Relaxed structures: P63/mmc WS2(0001) on Fm-3m NaBr(100)

12 cells of WS2(0001) on 6 of NaBr(100), with [11-20] along [01-3]; the film is strained by +3.4% and −3.5% in the plane and +0.6% along its normal. The learned potential PET-MAD placed the film on the substrate, for up to three pairs of terminations. DFT then relaxed up to 6 Å on each side of the interface, with the rest of the substrate held and the rest of the film rigid, and the same atoms of each slab alone.

The interface (42 Br, 42 Na, 96 S and 48 W atoms), relaxed in r2SCAN+rVV10:
228
Lattice="4.165 8.3299 0 -8.3299 8.3299 0 0 0 56" pbc="T T F"
Br -2.081 6.242 6.628
Br 2.084 6.242 6.628
Br -6.246 10.407 6.628
Br -2.081 10.407 6.628
Br 2.084 10.407 6.628
Br -2.081 14.572 6.628
Na -4.162 4.162 6.758
Na 0.003 4.162 6.758
Na -8.327 8.327 6.758
Na -4.162 8.327 6.758
Na 0.003 8.327 6.758
Na -4.162 12.492 6.758
Na -2.074 2.085 9.619
Na -6.239 6.25 9.619
Na -2.074 6.25 9.619
Na 2.091 6.25 9.619
Na -6.239 10.415 9.619
Na -2.074 10.415 9.619
Br 0 4.162 9.657
Br -4.165 8.327 9.657
Br 0 8.327 9.657
Br -4.165 12.492 9.657
Br 0 12.492 9.657
Br -4.165 16.657 9.657
Na 0 0 12.589
Br -2.083 2.083 12.589
Na -4.165 4.165 12.589
Na 0 4.165 12.589
Br -6.247 6.247 12.589
Br -2.083 6.247 12.589
Br 2.083 6.247 12.589
Na -4.165 8.33 12.589
Na 0 8.33 12.589
Br -6.247 10.412 12.589
Br -2.083 10.412 12.589
Na -4.165 12.495 12.589
Br 0 0 15.534
Na -2.082 2.083 15.534
Br -4.165 4.165 15.534
Br 0 4.165 15.534
Na -6.247 6.247 15.534
Na -2.083 6.247 15.534
Na 2.083 6.247 15.534
Br -4.165 8.33 15.534
Br 0 8.33 15.534
Na -6.247 10.412 15.534
Na -2.083 10.412 15.534
Br -4.165 12.495 15.534
Na 0 0 18.48
Br -2.082 2.083 18.48
Na -4.165 4.165 18.48
Na 0 4.165 18.48
Br -6.247 6.247 18.48
Br -2.083 6.247 18.48
Br 2.083 6.247 18.48
Na -4.165 8.33 18.48
Na 0 8.33 18.48
Br -6.247 10.412 18.48
Br -2.083 10.412 18.48
Na -4.165 12.495 18.48
Br 0 0.004 21.405
Na -2.084 2.092 21.408
Br 0.007 4.169 21.402
Na -2.082 6.243 21.413
Na 2.085 6.25 21.433
Br -4.165 8.329 21.404
Br -0.001 8.331 21.402
Na -6.244 10.416 21.418
Na -2.085 10.415 21.43
Br -4.164 12.499 21.402
Br -0.008 12.498 21.403
Na -2.086 14.579 21.425
Na 0 0.01 24.305
Br -2.092 2.103 24.323
Na -4.17 4.171 24.314
Na 0.003 4.169 24.313
Br -2.078 6.235 24.336
Na -4.166 8.328 24.305
Na -0.001 8.334 24.297
Br -6.229 10.426 24.348
Na -4.165 12.5 24.31
Br 2.092 6.249 24.387
Br -2.093 10.419 24.378
Br -2.1 14.575 24.371
S -3.591 4.272 27.686
S -0.467 4.27 27.686
S -5.319 7.064 27.705
S -2.203 7.067 27.716
S 0.913 7.064 27.705
S -7.069 9.82 27.707
S -3.94 9.822 27.695
S -0.805 9.819 27.704
S 2.312 9.818 27.715
S -5.672 12.598 27.686
S -2.55 12.6 27.685
S -4.285 15.39 27.695
W -5.192 5.213 29.25
W 1.057 5.211 29.249
W -4.149 13.539 29.248
W -0.332 2.431 29.266
W -2.067 5.214 29.251
W -6.925 7.986 29.268
W -3.801 7.991 29.276
W -0.678 7.989 29.279
W 2.445 7.985 29.27
W -5.539 10.762 29.257
W -2.413 10.763 29.253
W 0.713 10.762 29.263
S -3.593 4.279 30.814
S -0.468 4.279 30.815
S -5.327 7.044 30.829
S -2.203 7.044 30.835
S 0.924 7.041 30.83
S -7.061 9.829 30.829
S -3.938 9.837 30.825
S -0.816 9.837 30.83
S 2.31 9.828 30.834
S -5.674 12.605 30.813
S -2.55 12.605 30.812
S -4.284 15.372 30.825
S -0.244 2.48 33.942
S -5.103 5.256 33.942
S -1.979 5.256 33.942
S 1.144 5.256 33.942
S -6.838 8.033 33.942
S -3.715 8.033 33.942
S -0.591 8.033 33.942
S 2.533 8.033 33.942
S -5.45 10.809 33.942
S -2.326 10.809 33.942
S 0.797 10.809 33.942
S -4.062 13.586 33.942
W -3.501 4.321 35.505
W -0.377 4.321 35.505
W -5.236 7.098 35.505
W -2.112 7.098 35.505
W 1.011 7.098 35.505
W -6.971 9.874 35.505
W -3.848 9.874 35.505
W -0.724 9.874 35.505
W 2.4 9.874 35.505
W -5.583 12.651 35.505
W -2.459 12.651 35.505
W -4.195 15.428 35.505
S -0.246 2.48 37.069
S -5.105 5.257 37.069
S -1.981 5.257 37.069
S 1.143 5.257 37.069
S -6.84 8.034 37.069
S -3.716 8.034 37.069
S -0.593 8.034 37.069
S 2.531 8.034 37.069
S -5.452 10.81 37.069
S -2.328 10.81 37.069
S 0.795 10.81 37.069
S -4.064 13.587 37.069
S -3.503 4.323 40.189
S -0.38 4.323 40.189
S -5.239 7.099 40.189
S -2.115 7.1 40.189
S 1.009 7.1 40.189
S -6.974 9.876 40.189
S -3.851 9.876 40.189
S -0.727 9.876 40.189
S 2.397 9.876 40.189
S -5.586 12.653 40.189
S -2.462 12.653 40.189
S -4.198 15.429 40.189
W -0.246 2.482 41.75
W -5.105 5.258 41.75
W -1.981 5.258 41.75
W 1.142 5.258 41.75
W -6.841 8.035 41.75
W -3.717 8.035 41.75
W -0.593 8.035 41.75
W 2.53 8.035 41.75
W -5.452 10.812 41.75
W -2.329 10.812 41.75
W 0.795 10.812 41.75
W -4.064 13.588 41.75
S -3.502 4.323 43.311
S -0.378 4.323 43.311
S -5.237 7.099 43.311
S -2.114 7.099 43.311
S 1.01 7.099 43.311
S -6.973 9.876 43.311
S -3.849 9.876 43.311
S -0.725 9.876 43.311
S 2.398 9.876 43.311
S -5.584 12.653 43.311
S -2.461 12.653 43.311
S -4.196 15.429 43.311
S -0.204 2.508 46.363
S -5.063 5.284 46.363
S -1.939 5.284 46.363
S 1.184 5.284 46.363
S -6.799 8.061 46.363
S -3.675 8.061 46.363
S -0.551 8.061 46.363
S 2.573 8.061 46.363
S -5.41 10.837 46.363
S -2.286 10.837 46.363
S 0.837 10.837 46.363
S -4.022 13.614 46.363
W -3.463 4.347 47.927
W -0.339 4.347 47.927
W -5.198 7.123 47.927
W -2.074 7.123 47.927
W 1.049 7.123 47.927
W -6.934 9.9 47.927
W -3.81 9.9 47.927
W -0.686 9.9 47.927
W 2.438 9.9 47.927
W -5.545 12.677 47.927
W -2.421 12.677 47.927
W -4.157 15.453 47.927
S -0.207 2.505 49.491
S -5.067 5.282 49.491
S -1.943 5.282 49.491
S 1.181 5.282 49.491
S -6.802 8.059 49.491
S -3.678 8.059 49.491
S -0.555 8.059 49.491
S 2.569 8.059 49.491
S -5.414 10.835 49.491
S -2.29 10.835 49.491
S 0.834 10.835 49.491
S -4.025 13.612 49.491

The strained slab of P63/mmc WS2(0001) alone (96 S and 48 W atoms), relaxed in r2SCAN+rVV10:
144
Lattice="4.165 8.3299 0 -8.3299 8.3299 0 0 0 35.84" pbc="T T F"
S -3.589 4.278 7.032
S -0.465 4.278 7.032
S -5.324 7.055 7.032
S -2.201 7.054 7.032
S 0.923 7.055 7.032
S -7.06 9.831 7.032
S -3.936 9.831 7.032
S -0.812 9.831 7.032
S 2.311 9.831 7.032
S -5.671 12.608 7.032
S -2.548 12.608 7.032
S -4.283 15.384 7.032
W -0.328 2.438 8.594
W -5.187 5.214 8.594
W -2.063 5.214 8.594
W 1.06 5.214 8.594
W -6.922 7.991 8.594
W -3.799 7.991 8.594
W -0.675 7.991 8.594
W 2.449 7.991 8.594
W -5.534 10.768 8.594
W -2.41 10.768 8.594
W 0.713 10.768 8.594
W -4.146 13.544 8.594
S -3.587 4.278 10.156
S -0.464 4.278 10.156
S -5.323 7.055 10.156
S -2.199 7.055 10.156
S 0.925 7.055 10.156
S -7.058 9.831 10.156
S -3.934 9.831 10.156
S -0.811 9.831 10.156
S 2.313 9.831 10.156
S -5.67 12.608 10.156
S -2.546 12.608 10.156
S -4.282 15.385 10.156
S -0.265 2.466 13.232
S -5.124 5.243 13.232
S -2 5.243 13.232
S 1.124 5.243 13.232
S -6.859 8.019 13.232
S -3.736 8.019 13.232
S -0.612 8.019 13.232
S 2.512 8.019 13.232
S -5.471 10.796 13.232
S -2.347 10.796 13.232
S 0.776 10.796 13.232
S -4.083 13.573 13.232
W -3.522 4.308 14.795
W -0.398 4.308 14.795
W -5.257 7.085 14.795
W -2.133 7.085 14.795
W 0.99 7.085 14.795
W -6.992 9.861 14.795
W -3.869 9.861 14.795
W -0.745 9.861 14.795
W 2.379 9.861 14.795
W -5.604 12.638 14.795
W -2.48 12.638 14.795
W -4.216 15.414 14.795
S -0.267 2.467 16.359
S -5.126 5.244 16.359
S -2.002 5.244 16.359
S 1.122 5.244 16.359
S -6.861 8.02 16.359
S -3.737 8.02 16.359
S -0.614 8.02 16.359
S 2.51 8.02 16.359
S -5.473 10.797 16.359
S -2.349 10.797 16.359
S 0.775 10.797 16.359
S -4.085 13.574 16.359
S -3.524 4.31 19.479
S -0.401 4.31 19.479
S -5.26 7.086 19.479
S -2.136 7.086 19.479
S 0.988 7.086 19.479
S -6.995 9.863 19.479
S -3.871 9.863 19.479
S -0.748 9.863 19.479
S 2.376 9.863 19.479
S -5.607 12.639 19.479
S -2.483 12.64 19.479
S -4.219 15.416 19.479
W -0.267 2.468 21.041
W -5.126 5.245 21.041
W -2.002 5.245 21.041
W 1.121 5.245 21.041
W -6.862 8.022 21.041
W -3.738 8.022 21.041
W -0.614 8.022 21.041
W 2.51 8.022 21.041
W -5.473 10.798 21.041
W -2.349 10.798 21.041
W 0.774 10.798 21.041
W -4.085 13.575 21.041
S -3.523 4.309 22.602
S -0.399 4.309 22.602
S -5.258 7.086 22.602
S -2.134 7.086 22.602
S 0.989 7.086 22.602
S -6.993 9.863 22.602
S -3.87 9.863 22.602
S -0.746 9.863 22.602
S 2.378 9.863 22.602
S -5.605 12.639 22.602
S -2.481 12.639 22.602
S -4.217 15.416 22.602
S -0.225 2.494 25.654
S -5.084 5.271 25.654
S -1.96 5.271 25.654
S 1.163 5.271 25.654
S -6.819 8.047 25.654
S -3.696 8.047 25.654
S -0.572 8.048 25.654
S 2.552 8.047 25.654
S -5.431 10.824 25.654
S -2.307 10.824 25.654
S 0.816 10.824 25.654
S -4.043 13.601 25.654
W -3.484 4.333 27.218
W -0.36 4.334 27.218
W -5.219 7.11 27.218
W -2.095 7.11 27.218
W 1.028 7.11 27.218
W -6.954 9.887 27.218
W -3.831 9.887 27.218
W -0.707 9.887 27.218
W 2.417 9.887 27.218
W -5.566 12.663 27.218
W -2.442 12.663 27.218
W -4.178 15.44 27.218
S -0.228 2.492 28.782
S -5.088 5.269 28.782
S -1.964 5.269 28.782
S 1.16 5.269 28.782
S -6.823 8.045 28.782
S -3.699 8.045 28.782
S -0.576 8.045 28.782
S 2.548 8.045 28.782
S -5.435 10.822 28.782
S -2.311 10.822 28.782
S 0.813 10.822 28.782
S -4.046 13.599 28.782
